Computed properties of CaIr2Sn7 (I4/mmm)

CaIr2Sn7 was built from CaIr2In7 (I4/mmm; itself a constructed crystal) by replacing In by Sn.

Our DFT code relaxed the cell in r2SCAN, with our DFT code's soft PAW datasets, plane waves to 500 eV, Gaussian smearing of 0.1 eV. A copy was also relaxed with PBEsol (our DFT code) and the machine-learned potential PET-OMat-S.

Computing times, on virtual CPUs of a shared AMD EPYC server
Method | k-points | One run
r2SCAN (our DFT code) | 7×7×7 | 91 s on 1 CPU
PBEsol (our DFT code) | 7×7×7 | 72 s on 1 CPU
MS-PBEl (VASP) | 7×7×7 | not given
r2SCAN+rVV10+SOC (our DFT code) | 7×7×7 | 2 min on 2 CPUs
PET-OMat-S | n/a | under 1 s on 1 CPU
One run is the wall time to compute the 10-atom cell from scratch, at fixed geometry with those k-points, plus any analysis of its bands, orbitals and charges, which differs between methods.

The density of states is a broadened average over interpolated bands, and can be 20% or more from the value at the Fermi level itself.

The crystal is tetragonal, I4/mmm (No. 139), with a = 4.589 Å, c = 22.246 Å. Its sites are Ca 2a (0, 0, 0); Sn 2b (0, 0, 1/2), 4d (0, 1/2, 1/4), 8g (0, 1/2, 0.1104); Ir 4e (0, 0, 0.1795).

Property | r2SCAN | PBEsol | PET-OMat-S
Formation energy (eV/atom) | −0.280 | −0.337 | −0.316
Volume per atom (Å³) | 23.42 | 22.98 | 24.02
Bulk modulus (GPa) | 82 | 83 | 79
Density of states at E_F (states/eV per atom) | 0.37 | 0.43 | n/a
Shear modulus (GPa) | 27 | 27 | 24
Debye temperature from elasticity (K) | 203 | 203 | 195
Highest phonon at Γ (cm⁻¹) | n/a | 184 | 176

It has no band gap in r2SCAN.

At 0 K, PBEsol finds no imaginary vibration at the zone centre, though PET-OMat-S finds it unstable, with imaginary vibration in a supercell of 40 atoms (down to 62i cm⁻¹).